Relaxed structures from a DFT study of an O vacancy near the interface of Al2O3 on Ge(001)

They can include metastable forms and reference structures, such as a clean host or a free molecule. Learned potentials proposed many of the starting structures, and made any amorphous part.

A periodic cell (Al52Ge96H4O89), relaxed in r2SCAN:
241
Lattice="11.3521 0 0 0 11.3521 0 0.9681 0.4424 29.8057" pbc="T T T"
O 8.518 8.812 0.102
Ge 5.03 10.605 0.42
Ge 2.086 1.976 0.512
Ge 4.42 4.253 0.478
Ge 7.504 1.446 0.699
Ge 10.608 4.915 0.707
Ge 1.092 6.569 0.804
Ge 7.477 7.489 0.843
Ge 9.893 9.753 0.885
Ge 3.374 0.353 1.893
Ge 6 2.97 1.91
Ge 0.309 3.066 1.885
Ge 3.095 5.769 1.94
Ge 5.837 8.836 1.974
Ge 8.871 5.892 2.089
Ge 0.26 8.505 2.061
Ge 8.787 0.096 2.207
Ge 1.771 10.162 3.206
Ge 4.474 7.291 3.318
Ge 10.302 1.601 3.372
Ge 1.769 4.338 3.44
Ge 7.358 4.452 3.355
Ge 4.66 1.635 3.491
Ge 7.342 10.033 3.54
Ge 10.207 7.268 3.611
Ge 3.096 8.724 4.748
Ge 0.383 0.184 4.756
Ge 8.821 3.02 4.766
Ge 5.948 5.899 4.758
Ge 6.001 0.173 4.903
Ge 3.177 2.987 4.88
Ge 0.335 5.785 4.853
Ge 8.787 8.683 4.96
Ge 10.235 4.403 6.237
Ge 4.567 4.476 6.225
Ge 1.71 7.29 6.22
Ge 4.531 10.097 6.225
Ge 10.269 10.158 6.22
Ge 1.756 1.567 6.264
Ge 7.437 1.614 6.258
Ge 7.353 7.239 6.284
Ge 0.306 2.999 7.647
Ge 5.987 3.047 7.634
Ge 8.816 5.823 7.647
Ge 3.144 5.881 7.64
Ge 0.288 8.707 7.637
Ge 3.159 0.153 7.67
Ge 8.864 0.202 7.666
Ge 5.948 8.7 7.656
Ge 4.585 1.601 9.063
Ge 10.268 1.608 9.094
Ge 1.72 4.447 9.062
Ge 7.409 4.425 9.068
Ge 4.541 7.29 9.068
Ge 10.21 7.281 9.055
Ge 1.714 10.113 9.053
Ge 7.407 10.116 9.053
Ge 6.002 5.888 10.434
Ge 0.343 0.19 10.483
Ge 6.041 0.215 10.487
Ge 3.123 2.988 10.476
Ge 8.814 3.003 10.477
Ge 11.647 5.888 10.474
Ge 3.106 8.699 10.459
Ge 8.788 8.679 10.497
Ge 4.594 4.447 11.784
Ge 4.542 10.135 11.804
Ge 10.241 10.136 11.84
Ge 10.209 4.451 11.855
Ge 1.68 7.343 11.916
Ge 1.723 1.58 11.973
Ge 7.478 1.593 11.968
Ge 7.348 7.268 11.95
Ge 6.003 3.088 13.243
Ge 3.167 5.857 13.156
Ge 11.551 3.015 13.306
Ge 8.792 5.806 13.326
Ge 5.886 8.761 13.285
Ge 11.605 8.808 13.346
Ge 3.219 11.479 13.341
Ge 8.956 11.501 13.378
Ge 1.763 4.453 14.532
Ge 4.705 1.612 14.66
Ge 4.45 7.263 14.666
Ge 10.146 7.343 14.685
Ge 7.338 10.162 14.676
Ge 7.48 4.285 14.814
Ge 1.698 10.187 14.859
Ge 10.349 1.577 14.959
Ge 2.855 2.686 15.797
Ge 11.733 5.942 15.838
Ge 6.156 6.01 15.889
Ge 6.497 0.675 15.993
Ge 2.746 8.375 16.146
Ge 8.471 8.538 16.078
Ge 1.137 0.9 16.185
Ge 8.348 2.371 16.187
O 7.316 7.187 16.675
O 1.406 7.151 16.869
H 11.049 5.166 16.974
H 6.046 0.379 17.421
O 3.142 3.276 17.526
O 6.112 3.265 17.527
O 5.407 5.855 17.543
O 3.48 9.131 17.497
O 9.043 9.328 17.506
O 1.44 1.027 17.925
O 8.681 2.484 17.947
Al 4.739 4.155 18.026
O 6.345 9.115 18.189
Al 6.353 7.274 18.439
Al 0.964 6.751 18.632
Al 1.758 2.611 18.672
Al 4.659 9.162 18.735
Al 6.957 2.489 18.921
O 1.633 5.158 18.874
O 11.394 3.031 18.955
Al 8.142 9.271 19.023
O 5.715 1.306 19.252
O 10.662 6.179 19.32
O 7.872 7.423 19.351
Al 9.841 2.207 19.523
O 1.377 8.135 19.516
O 4.934 7.629 19.571
O 4.328 4.574 19.653
Al 11.219 4.549 19.99
O 9.934 8.877 20.042
O 4.382 10.382 19.965
O 8.168 1.762 20.135
Al 9.426 7.178 20.124
O 7.614 10.581 20.059
O 6.888 3.792 20.186
Al 5.954 11.302 20.22
O 2.439 2.927 20.28
Al 2.661 4.84 20.287
O 10.274 0.664 20.581
O 9.739 3.732 20.589
Al 11.637 8.925 20.572
Al 5.468 4.355 20.998
O 1.271 10.437 21.004
O 3.13 6.349 21.207
Al 3.069 10.385 21.179
Al 8.501 0.338 21.296
O 1.006 4.985 21.311
Al 4.642 7.421 21.333
Al 8.204 3.258 21.385
O 5.711 5.983 21.6
Al 11.573 0.406 21.713
O 8.935 6.853 21.803
Al 2.704 2.333 21.94
O 11.527 7.667 21.929
Al 1.589 6.516 22.036
O 3.531 8.879 22.034
O 6.202 11.463 21.979
O 3.413 0.594 22.061
O 4.532 3.289 22.057
O 6.323 8.292 22.122
Al 7.191 6.648 22.298
O 0.956 1.849 22.359
O 8.568 1.77 22.454
O 7.635 4.492 22.529
O 8.463 10.348 22.653
Al 10.164 7.164 23.046
Al 4.895 0.542 23.091
Al 6.749 9.75 23.068
O 11.183 10.898 23.22
O 2.571 3.217 23.536
O 1.912 6.526 23.697
Al 4.308 3.468 23.818
Al 3.831 9.01 23.796
O 5.1 10.301 23.854
O 7.405 6.476 24.044
Al 9.66 10.267 23.996
Al 0.867 2.665 24.074
Al 8.793 1.88 24.158
Al 7.197 4.605 24.205
O 10.456 5.822 24.217
O 9.974 8.478 24.191
O 4.837 1.819 24.298
O 10.271 2.868 24.388
O 4.48 7.577 24.409
O 5.341 4.765 24.533
O 2.559 9.989 24.64
Al 1.007 10.891 24.587
O 7.346 2.773 24.658
Al 0.818 5.893 24.781
O 7.169 9.163 24.848
O 8.985 11.641 24.972
O 1.292 1.209 25.079
O 0.823 4.197 25.217
Al 9.989 4.373 25.388
Al 7.67 7.524 25.403
Al 4.958 6.327 25.451
O 11.207 10.052 25.635
O 8.218 4.702 25.753
Al 10.736 8.259 25.983
Al 5.166 1.499 26.054
O 6.565 0.414 26.2
O 12.041 6.978 26.172
Al 6.43 10.009 26.281
O 3.725 0.57 26.429
Al 7.305 3.253 26.41
O 9.067 7.673 26.447
Al 3.252 10.136 26.366
O 6.373 6.911 26.5
O 2.775 3.072 26.637
O 3.824 5.858 26.727
Al 8.392 11.727 26.735
Al 2.13 1.42 26.761
O 5.607 3.028 26.843
Al 0.941 3.81 26.998
O 2.799 8.487 26.957
O 4.895 9.617 26.977
O 8.457 2.161 27.082
O 10.473 4.015 27.068
O 1.716 10.951 27.245
Al 2.196 6.808 27.277
O 7.929 9.998 27.331
O 11.97 2.145 27.544
Al 11.278 10.577 27.462
Al 3.552 4.297 27.574
O 10.002 11.757 27.553
O 10.738 8.909 27.713
Al 10.156 2.273 27.805
O 1.835 5.062 27.865
Al 8.996 8.709 27.972
Al 6.424 6.845 28.297
Al 3.911 8.619 28.438
O 6.282 5.202 28.882
O 8.023 7.492 28.921
H 5.548 10.578 28.868
O 2.675 1.351 28.988
O 2.579 7.326 28.972
Al 2.158 11.042 29.01
H 10.991 5.102 29.137
O 5.274 7.802 29.098
O 11.785 10.842 29.322
O 4.001 3.766 29.362
O 9.699 2.587 29.498
O 3.308 9.91 29.473
O 7.34 0.772 29.683

A periodic cell (Al52Ge96H4O89), relaxed in r2SCAN:
241
Lattice="11.3521 0 0 0 11.3521 0 0.9681 0.4424 29.8057" pbc="T T T"
O 8.515 8.788 0.08
Ge 5.02 10.599 0.417
Ge 2.068 1.971 0.508
Ge 4.406 4.248 0.475
Ge 7.489 1.439 0.69
Ge 10.59 4.903 0.714
Ge 1.075 6.559 0.805
Ge 7.463 7.475 0.828
Ge 9.88 9.738 0.875
Ge 3.355 0.342 1.889
Ge 5.98 2.956 1.909
Ge 0.289 3.051 1.89
Ge 3.076 5.755 1.946
Ge 5.823 8.822 1.967
Ge 8.848 5.879 2.09
Ge 0.238 8.492 2.064
Ge 8.769 0.082 2.196
Ge 1.749 10.148 3.209
Ge 4.457 7.279 3.319
Ge 10.278 1.583 3.373
Ge 1.748 4.323 3.446
Ge 7.335 4.437 3.358
Ge 4.635 1.622 3.494
Ge 7.324 10.02 3.537
Ge 10.183 7.254 3.614
Ge 3.073 8.707 4.75
Ge 0.353 0.164 4.76
Ge 8.794 3 4.768
Ge 5.922 5.881 4.763
Ge 5.975 0.154 4.904
Ge 3.15 2.97 4.891
Ge 0.308 5.767 4.859
Ge 8.761 8.668 4.965
Ge 10.205 4.382 6.242
Ge 4.542 4.459 6.237
Ge 1.686 7.271 6.226
Ge 4.504 10.078 6.231
Ge 10.24 10.14 6.234
Ge 1.719 1.545 6.27
Ge 7.408 1.594 6.263
Ge 7.326 7.223 6.29
Ge 5.957 3.024 7.646
Ge 0.26 8.68 7.647
Ge 3.123 0.129 7.676
Ge 8.824 0.18 7.681
Ge 0.269 2.974 7.66
Ge 8.784 5.801 7.653
Ge 3.115 5.861 7.654
Ge 5.916 8.677 7.666
Ge 4.542 1.579 9.068
Ge 10.224 1.587 9.113
Ge 1.688 4.419 9.072
Ge 7.378 4.406 9.081
Ge 10.182 7.249 9.064
Ge 4.513 7.27 9.088
Ge 1.687 10.082 9.067
Ge 7.361 10.096 9.073
Ge 5.97 0.189 10.507
Ge 11.66 0.162 10.487
Ge 3.088 2.963 10.491
Ge 8.769 2.986 10.505
Ge 11.616 5.85 10.491
Ge 5.966 5.858 10.457
Ge 3.078 8.672 10.488
Ge 8.756 8.651 10.495
Ge 4.549 4.42 11.816
Ge 10.208 10.101 11.835
Ge 10.189 4.412 11.887
Ge 1.654 7.298 11.934
Ge 4.477 10.123 11.864
Ge 1.685 1.551 11.984
Ge 7.392 1.582 11.976
Ge 7.322 7.247 11.957
Ge 3.133 5.817 13.209
Ge 11.515 2.942 13.342
Ge 5.924 3.063 13.31
Ge 8.763 5.777 13.334
Ge 5.853 8.731 13.296
Ge 11.601 8.787 13.338
Ge 8.892 11.489 13.322
Ge 3.102 11.439 13.416
Ge 1.722 4.376 14.576
Ge 7.322 10.152 14.644
Ge 4.636 1.525 14.726
Ge 4.424 7.258 14.7
Ge 10.147 7.324 14.66
Ge 7.46 4.265 14.838
Ge 10.318 1.438 14.915
Ge 1.51 10.235 14.941
Ge 11.715 5.926 15.848
Ge 6.207 6.06 15.887
Ge 6.514 0.653 15.988
Ge 2.978 2.804 15.987
Ge 8.521 8.579 16.032
Ge 8.383 2.338 16.147
Ge 2.703 8.42 16.132
O 7.373 7.249 16.641
Ge 11.793 0.427 16.778
O 1.414 7.1 16.895
O 1.715 1.965 17.044
H 11.016 5.185 17.007
H 6.086 0.318 17.409
O 6.239 3.294 17.504
O 3.418 3.653 17.509
O 3.478 9.167 17.482
O 9.089 9.376 17.468
O 5.55 5.928 17.587
O 8.762 2.419 17.922
Al 4.99 4.281 18.139
O 6.388 9.161 18.174
Al 6.407 7.335 18.434
Al 1.837 3.156 18.539
Al 1.008 6.662 18.634
Al 4.688 9.21 18.692
Al 7.038 2.463 18.873
O 1.74 5.056 18.864
O 11.449 3.02 19.01
Al 8.2 9.298 18.985
O 5.788 1.293 19.221
O 7.93 7.461 19.33
O 10.719 6.105 19.368
Al 9.889 2.171 19.503
O 1.432 8.03 19.544
O 4.965 7.691 19.55
O 4.514 4.654 19.763
O 4.42 10.413 19.946
O 10.01 8.858 20.005
O 8.215 1.719 20.122
O 6.981 3.792 20.089
Al 11.217 4.49 20.117
Al 9.476 7.17 20.101
O 7.666 10.561 20.074
O 2.532 2.99 20.208
Al 6.011 11.307 20.216
Al 2.834 4.852 20.346
O 10.328 0.628 20.552
Al 11.702 8.897 20.552
O 9.763 3.669 20.663
O 1.323 10.428 20.956
Al 5.711 4.392 21.145
O 3.171 6.395 21.22
Al 3.12 10.415 21.164
O 1.082 4.988 21.319
Al 4.65 7.474 21.295
Al 8.581 11.653 21.284
Al 8.196 3.158 21.353
O 5.794 6.108 21.597
Al 11.63 0.4 21.686
O 8.941 6.854 21.781
Al 2.739 2.376 21.878
O 11.55 7.663 21.929
O 3.441 0.63 22.033
Al 1.624 6.532 22.038
O 3.568 8.916 22.031
O 6.226 11.486 21.987
O 4.552 3.346 22.056
O 6.341 8.45 22.1
O 0.989 1.867 22.299
Al 7.191 6.899 22.283
O 8.623 1.718 22.445
O 7.32 4.255 22.449
O 8.517 10.351 22.66
Al 10.18 7.165 23.03
Al 4.906 0.584 23.083
Al 6.78 9.858 23.086
O 11.237 10.899 23.197
O 2.572 3.234 23.5
O 1.942 6.527 23.701
Al 4.3 3.485 23.813
Al 3.874 9.042 23.795
O 5.119 10.355 23.872
Al 0.887 2.668 24.04
O 7.461 6.456 23.968
Al 9.721 10.273 24.005
Al 8.813 1.863 24.149
Al 7.154 4.585 24.155
O 10.473 5.812 24.177
O 9.993 8.473 24.175
O 4.832 1.843 24.301
O 10.283 2.87 24.351
O 4.518 7.599 24.394
O 5.326 4.783 24.535
O 7.365 2.749 24.644
O 2.582 9.997 24.636
Al 1.037 10.9 24.584
Al 0.83 5.891 24.765
O 7.173 9.151 24.832
O 9.004 11.633 24.97
O 1.312 1.222 25.059
O 0.827 4.196 25.199
Al 9.992 4.369 25.357
Al 7.673 7.498 25.372
Al 4.935 6.336 25.451
O 11.203 10.063 25.604
O 8.215 4.705 25.688
Al 10.731 8.257 25.964
Al 5.177 1.499 26.052
O 6.573 0.402 26.184
O 12.034 6.98 26.15
Al 6.435 9.998 26.27
O 3.731 0.579 26.436
Al 7.32 3.251 26.382
O 9.065 7.661 26.423
Al 3.258 10.145 26.368
O 6.377 6.886 26.471
O 2.771 3.088 26.638
O 3.8 5.875 26.726
Al 8.393 11.722 26.728
Al 2.134 1.432 26.764
O 5.634 3.022 26.827
Al 0.925 3.814 26.981
O 10.459 4.018 27.041
O 2.784 8.496 26.954
O 4.896 9.605 26.954
O 8.465 2.159 27.062
O 1.708 10.959 27.227
Al 2.172 6.823 27.275
O 7.932 9.988 27.318
O 11.96 2.151 27.526
Al 11.273 10.578 27.451
Al 3.512 4.324 27.589
O 9.999 11.753 27.551
O 10.734 8.908 27.683
Al 10.149 2.272 27.797
O 1.803 5.075 27.854
Al 8.994 8.695 27.958
Al 6.419 6.831 28.277
Al 3.9 8.612 28.432
O 6.266 5.194 28.874
O 8.017 7.477 28.9
H 5.544 10.564 28.866
O 2.654 1.354 28.973
O 2.563 7.327 28.971
Al 2.148 11.041 28.999
H 10.978 5.089 29.142
O 5.268 7.793 29.068
O 11.778 10.823 29.31
O 3.975 3.773 29.356
O 9.683 2.584 29.488
O 3.306 9.914 29.453
O 7.327 0.765 29.67

A periodic cell (Al52Ge96H4O89, charge +2), relaxed in r2SCAN:
241
Lattice="11.3521 0 0 0 11.3521 0 0.9681 0.4424 29.8057" pbc="T T T"
O 8.52 8.756 0.088
Ge 5.003 10.596 0.38
Ge 2.056 1.952 0.495
Ge 4.398 4.231 0.465
Ge 7.477 1.435 0.67
Ge 10.574 4.904 0.679
Ge 1.065 6.557 0.789
Ge 7.454 7.455 0.827
Ge 9.873 9.721 0.867
Ge 3.348 0.335 1.876
Ge 5.975 2.958 1.914
Ge 0.278 3.058 1.864
Ge 3.071 5.76 1.936
Ge 5.811 8.825 1.94
Ge 8.848 5.871 2.084
Ge 0.246 8.493 2.067
Ge 8.765 0.082 2.185
Ge 1.746 10.16 3.188
Ge 10.268 1.598 3.346
Ge 7.33 4.445 3.345
Ge 4.446 7.293 3.293
Ge 1.732 4.336 3.419
Ge 4.618 1.63 3.472
Ge 7.302 10.036 3.507
Ge 10.171 7.266 3.594
Ge 0.349 0.182 4.743
Ge 5.916 5.902 4.75
Ge 3.067 8.726 4.74
Ge 8.791 3.021 4.763
Ge 0.3 5.783 4.85
Ge 5.963 0.176 4.896
Ge 3.138 2.991 4.874
Ge 8.754 8.693 4.947
Ge 1.71 1.574 6.244
Ge 7.397 1.62 6.238
Ge 10.195 4.413 6.227
Ge 4.532 4.481 6.205
Ge 1.675 7.295 6.198
Ge 4.49 10.107 6.211
Ge 10.232 10.168 6.204
Ge 7.319 7.254 6.263
Ge 0.268 3.01 7.646
Ge 5.946 3.056 7.633
Ge 8.78 5.846 7.649
Ge 3.109 5.89 7.633
Ge 0.257 8.717 7.635
Ge 5.911 8.712 7.65
Ge 3.115 0.169 7.67
Ge 8.821 0.214 7.661
Ge 1.687 4.459 9.041
Ge 4.502 7.306 9.048
Ge 1.676 10.127 9.046
Ge 7.354 10.14 9.037
Ge 4.531 1.622 9.057
Ge 10.212 1.633 9.077
Ge 7.359 4.454 9.05
Ge 10.177 7.304 9.052
Ge 5.951 5.907 10.445
Ge 5.976 0.229 10.493
Ge 11.647 0.222 10.474
Ge 3.081 3.022 10.495
Ge 8.759 3.04 10.476
Ge 11.623 5.898 10.471
Ge 3.078 8.711 10.466
Ge 8.747 8.726 10.496
Ge 4.536 4.494 11.807
Ge 10.187 4.465 11.837
Ge 4.497 10.143 11.821
Ge 10.19 10.192 11.828
Ge 7.397 1.64 11.943
Ge 1.67 7.337 11.905
Ge 7.301 7.31 11.928
Ge 1.667 1.602 11.961
Ge 11.48 3.02 13.336
Ge 5.928 3.121 13.277
Ge 3.134 5.878 13.253
Ge 8.802 5.883 13.291
Ge 5.844 8.772 13.33
Ge 11.573 8.818 13.281
Ge 3.144 11.497 13.347
Ge 8.899 0.251 13.366
Ge 1.698 4.439 14.573
Ge 7.318 10.231 14.628
Ge 4.573 1.652 14.672
Ge 7.476 4.39 14.733
Ge 10.152 7.414 14.667
Ge 4.411 7.323 14.768
Ge 1.574 10.196 14.798
Ge 10.161 1.692 14.994
Ge 11.661 5.95 15.848
Ge 2.697 2.632 15.866
Ge 6.293 6.181 15.915
Ge 6.317 0.6 15.968
Ge 8.566 8.733 16.047
Ge 0.939 0.859 16.177
Ge 2.607 8.429 16.189
Ge 7.922 2.485 16.377
O 7.477 7.371 16.611
O 1.331 7.152 16.889
H 10.92 5.208 16.969
H 5.857 0.336 17.392
O 6.408 3.209 17.411
O 9.146 9.534 17.477
O 2.888 3.022 17.555
O 3.185 9.22 17.586
O 5.825 5.974 17.669
O 1.169 0.833 17.923
O 6.092 9.23 17.905
O 8.693 2.263 18.049
Al 6.454 7.578 18.411
Al 5.619 4.407 18.461
Al 1.689 2.388 18.684
Al 0.975 6.732 18.658
Al 4.524 9.212 18.657
O 1.587 5.134 18.908
Al 7.083 2.371 19
O 11.375 2.965 18.993
Al 8.62 9.423 19.131
O 5.815 1.237 19.19
O 10.663 6.156 19.345
O 7.98 7.687 19.313
O 4.977 7.733 19.545
Al 9.857 2.16 19.565
O 1.449 8.078 19.565
O 4.421 4.567 19.687
O 6.786 3.982 19.777
Al 11.306 4.512 19.986
O 4.382 10.407 19.956
O 7.714 10.602 20.035
Al 9.462 7.171 20.128
O 10.078 8.879 20.09
Al 2.742 4.744 20.201
Al 6.002 11.224 20.166
O 2.446 2.835 20.252
O 8.115 1.863 20.373
O 10.227 0.619 20.577
O 9.807 3.713 20.678
Al 11.773 8.877 20.654
O 1.303 10.434 21.03
Al 5.662 4.347 21.144
O 3.144 6.3 21.15
Al 4.577 7.403 21.24
Al 3.103 10.399 21.192
O 1.056 4.88 21.343
Al 8.432 11.659 21.421
Al 8.461 3.111 21.623
O 5.779 6.072 21.567
Al 11.543 0.382 21.717
O 8.919 6.833 21.784
Al 2.697 2.308 21.926
O 6.316 11.539 21.927
Al 1.635 6.402 22.035
O 11.566 7.583 21.95
O 3.548 8.863 22.015
O 3.461 0.595 22.062
O 4.562 3.276 22.056
O 6.351 8.432 22.101
Al 7.16 6.889 22.272
O 0.948 1.812 22.364
O 7.283 4.159 22.369
O 8.813 1.651 22.606
O 8.482 10.308 22.718
Al 4.97 0.583 23.039
Al 10.182 7.109 23.036
Al 6.789 9.762 23.157
O 11.204 10.845 23.219
O 2.58 3.17 23.533
O 1.989 6.438 23.692
Al 4.304 3.43 23.814
Al 3.887 9.014 23.77
O 5.148 10.334 23.808
O 7.457 6.391 23.941
Al 9.717 10.214 24.042
Al 0.889 2.631 24.084
Al 7.144 4.534 24.124
O 10.485 5.767 24.187
O 9.985 8.416 24.184
O 4.872 1.8 24.302
Al 8.864 1.803 24.32
O 10.299 2.85 24.446
O 4.54 7.586 24.398
O 5.331 4.742 24.513
O 7.381 2.726 24.626
O 2.597 9.964 24.625
Al 1.04 10.856 24.579
Al 0.857 5.846 24.761
O 7.167 9.074 24.871
O 9.012 11.543 25.047
O 1.305 1.172 25.083
O 0.852 4.165 25.226
Al 9.998 4.369 25.402
Al 4.932 6.299 25.437
Al 7.687 7.41 25.377
O 11.215 10.01 25.614
O 8.209 4.686 25.68
Al 10.745 8.206 25.97
Al 5.188 1.448 26.055
O 12.051 6.939 26.143
O 6.581 11.698 26.217
Al 6.447 9.937 26.307
O 3.735 0.538 26.437
Al 7.32 3.232 26.374
O 9.076 7.599 26.43
Al 3.259 10.107 26.359
O 6.379 6.827 26.469
O 2.776 3.047 26.66
O 3.8 5.838 26.713
Al 2.137 1.392 26.769
O 5.648 2.975 26.828
Al 8.391 11.659 26.788
O 8.502 2.124 26.989
Al 0.936 3.788 27.002
O 2.788 8.464 26.953
O 4.895 9.568 26.97
O 10.47 4.016 27.08
O 1.713 10.918 27.235
Al 2.184 6.79 27.268
O 7.932 9.928 27.359
O 11.957 2.119 27.529
Al 11.276 10.536 27.457
Al 3.518 4.293 27.588
O 9.994 11.711 27.609
O 10.741 8.861 27.692
Al 10.158 2.247 27.792
O 1.818 5.045 27.878
Al 9.006 8.633 27.96
Al 6.423 6.792 28.272
Al 3.916 8.586 28.426
H 5.525 10.58 28.823
O 6.259 5.154 28.863
O 8.024 7.427 28.91
O 2.653 1.319 28.976
O 2.579 7.301 28.966
Al 2.161 11 29
H 10.947 5.095 29.112
O 5.281 7.761 29.071
O 11.792 10.783 29.316
O 3.982 3.742 29.361
O 9.648 2.597 29.464
O 3.324 9.881 29.468
O 7.318 0.766 29.648

A periodic cell (Al52Ge96H4O89, charge +1, net moment 1 μB), relaxed in r2SCAN:
241
Lattice="11.3521 0 0 0 11.3521 0 0.9681 0.4424 29.8057" pbc="T T T"
O 8.509 8.763 0.081
Ge 5.012 10.597 0.395
Ge 2.051 1.962 0.506
Ge 4.393 4.241 0.476
Ge 7.465 1.441 0.671
Ge 10.582 4.908 0.711
Ge 1.069 6.56 0.808
Ge 7.451 7.457 0.836
Ge 9.866 9.723 0.877
Ge 3.35 0.339 1.876
Ge 5.969 2.953 1.906
Ge 0.282 3.056 1.886
Ge 3.07 5.757 1.943
Ge 5.816 8.825 1.954
Ge 8.844 5.875 2.095
Ge 0.231 8.491 2.067
Ge 8.758 0.088 2.173
Ge 1.744 10.152 3.198
Ge 4.451 7.286 3.31
Ge 10.266 1.588 3.359
Ge 1.743 4.327 3.441
Ge 7.326 4.436 3.352
Ge 4.624 1.621 3.485
Ge 7.317 10.028 3.52
Ge 10.177 7.255 3.614
Ge 0.35 0.176 4.742
Ge 3.07 8.716 4.74
Ge 8.788 3.008 4.759
Ge 5.92 5.89 4.751
Ge 5.971 0.16 4.891
Ge 3.147 2.975 4.881
Ge 0.306 5.773 4.853
Ge 8.758 8.681 4.952
Ge 7.403 1.602 6.249
Ge 10.2 4.394 6.231
Ge 4.543 4.467 6.222
Ge 1.684 7.282 6.214
Ge 4.501 10.088 6.219
Ge 10.24 10.154 6.215
Ge 1.715 1.555 6.258
Ge 7.324 7.236 6.275
Ge 0.266 2.988 7.64
Ge 5.96 3.037 7.632
Ge 8.787 5.823 7.641
Ge 3.118 5.874 7.633
Ge 0.264 8.703 7.629
Ge 3.123 0.144 7.661
Ge 8.83 0.197 7.659
Ge 5.917 8.689 7.651
Ge 1.686 4.438 9.043
Ge 10.182 7.285 9.048
Ge 7.369 10.114 9.045
Ge 4.541 1.597 9.054
Ge 10.224 1.604 9.093
Ge 7.387 4.42 9.063
Ge 4.515 7.28 9.069
Ge 1.691 10.098 9.054
Ge 5.969 5.867 10.432
Ge 5.988 0.208 10.474
Ge 11.662 0.184 10.465
Ge 3.078 2.985 10.468
Ge 8.788 3.013 10.489
Ge 11.628 5.888 10.452
Ge 3.09 8.69 10.467
Ge 8.757 8.688 10.488
Ge 4.54 4.442 11.788
Ge 4.514 10.13 11.828
Ge 10.207 10.151 11.834
Ge 7.405 1.603 11.943
Ge 10.226 4.451 11.854
Ge 1.666 7.317 11.913
Ge 7.32 7.261 11.925
Ge 1.676 1.573 11.962
Ge 3.144 5.845 13.203
Ge 8.912 0.207 13.335
Ge 11.552 2.998 13.345
Ge 5.918 3.073 13.256
Ge 8.798 5.823 13.282
Ge 5.864 8.732 13.282
Ge 11.573 8.78 13.306
Ge 3.125 11.466 13.351
Ge 1.794 4.398 14.616
Ge 7.367 10.137 14.596
Ge 4.635 1.534 14.681
Ge 7.427 4.355 14.736
Ge 4.428 7.269 14.716
Ge 10.149 7.334 14.674
Ge 1.626 10.133 14.861
Ge 10.014 1.813 14.954
Ge 0.804 0.956 15.73
Ge 11.728 5.929 15.835
Ge 6.42 0.524 15.949
Ge 6.196 6.078 15.909
Ge 8.526 8.594 16.044
Ge 3.142 2.888 16.06
Ge 2.726 8.378 16.183
Ge 7.868 2.52 16.373
O 7.352 7.288 16.643
O 1.41 7.111 16.904
O 1.774 1.989 17.033
H 11.018 5.197 16.992
H 5.909 11.534 17.337
O 6.358 3.123 17.376
O 3.47 9.163 17.522
O 9.084 9.386 17.481
O 5.683 5.833 17.643
O 3.59 3.555 17.655
O 8.697 2.316 18.044
O 6.392 9.167 18.224
Al 5.248 4.21 18.377
Al 6.424 7.327 18.458
Al 1.859 3.14 18.57
Al 0.981 6.666 18.631
Al 4.69 9.196 18.724
O 1.68 5.031 18.857
Al 7.054 2.389 18.983
O 11.431 2.997 19.009
Al 8.214 9.312 19.008
O 5.779 1.256 19.222
O 10.697 6.107 19.356
O 7.935 7.471 19.354
Al 9.861 2.183 19.532
O 1.403 8.032 19.544
O 4.963 7.665 19.557
O 6.641 3.946 19.704
O 4.392 4.734 19.819
O 9.993 8.876 20.011
O 4.417 10.397 19.979
Al 11.239 4.499 20.084
Al 9.481 7.178 20.111
O 7.689 10.613 20.071
Al 6.003 11.283 20.237
O 2.487 2.996 20.25
O 8.114 1.854 20.352
Al 2.756 4.884 20.374
O 10.265 0.649 20.544
Al 11.686 8.914 20.554
O 9.79 3.687 20.706
O 1.295 10.451 20.95
Al 5.662 4.391 21.122
O 3.13 6.429 21.245
Al 3.096 10.413 21.182
O 1.056 5.027 21.321
Al 4.625 7.456 21.302
Al 8.527 11.63 21.372
Al 8.431 3.068 21.63
O 5.79 6.097 21.625
Al 11.581 0.415 21.693
O 8.938 6.846 21.783
Al 2.735 2.357 21.892
O 11.518 7.684 21.927
O 3.448 0.621 22.04
O 3.546 8.915 22.04
O 6.281 11.522 21.998
O 4.583 3.283 22.061
Al 1.595 6.574 22.057
O 6.333 8.466 22.082
O 0.974 1.861 22.32
O 7.291 4.171 22.336
Al 7.185 6.931 22.262
O 8.831 1.622 22.591
O 8.505 10.306 22.696
Al 10.171 7.154 23.039
Al 4.926 0.584 23.08
Al 6.777 9.821 23.133
O 11.226 10.886 23.201
O 2.582 3.228 23.5
O 1.911 6.574 23.715
Al 4.311 3.45 23.815
Al 3.866 9.031 23.801
O 7.469 6.423 23.929
O 5.124 10.343 23.852
Al 9.732 10.241 24.031
Al 0.903 2.666 24.067
Al 7.143 4.565 24.092
O 10.471 5.793 24.175
O 9.986 8.446 24.194
O 4.836 1.815 24.322
Al 8.866 1.816 24.308
O 10.301 2.876 24.41
O 4.524 7.579 24.373
O 5.335 4.763 24.507
O 7.378 2.746 24.58
O 2.583 9.992 24.641
Al 1.037 10.893 24.59
Al 0.829 5.887 24.776
O 7.157 9.098 24.847
O 9.006 11.557 25.031
O 1.318 1.212 25.069
O 0.858 4.197 25.207
Al 9.982 4.388 25.377
Al 4.924 6.315 25.442
Al 7.676 7.44 25.371
O 8.199 4.702 25.65
O 11.2 10.048 25.607
Al 10.725 8.238 25.977
Al 5.177 1.463 26.073
O 12.018 6.962 26.166
O 6.573 11.716 26.203
Al 7.316 3.246 26.336
Al 6.433 9.954 26.289
O 9.061 7.622 26.43
Al 3.243 10.133 26.378
O 3.725 0.562 26.46
O 6.371 6.845 26.461
O 2.768 3.078 26.665
O 3.781 5.86 26.71
Al 2.131 1.423 26.79
O 5.66 2.987 26.814
Al 8.381 11.672 26.776
O 8.51 2.142 26.929
O 4.882 9.577 26.944
Al 0.918 3.814 26.988
O 2.766 8.486 26.955
O 10.457 4.041 27.05
O 1.693 10.949 27.231
Al 2.158 6.817 27.282
O 7.919 9.943 27.342
O 11.937 2.146 27.511
Al 11.261 10.564 27.467
Al 3.484 4.33 27.611
O 9.977 11.734 27.605
O 10.723 8.892 27.686
Al 10.139 2.27 27.782
O 1.79 5.073 27.871
Al 8.99 8.654 27.973
Al 6.415 6.804 28.273
Al 3.897 8.597 28.43
H 5.533 10.56 28.847
O 6.237 5.17 28.86
O 8.014 7.436 28.909
O 2.625 1.345 28.97
O 2.569 7.314 28.973
Al 2.142 11.024 29.005
H 10.961 5.096 29.142
O 5.272 7.782 29.055
O 11.776 10.797 29.315
O 9.611 2.618 29.439
O 3.961 3.763 29.36
O 3.311 9.905 29.446
O 7.314 0.768 29.632
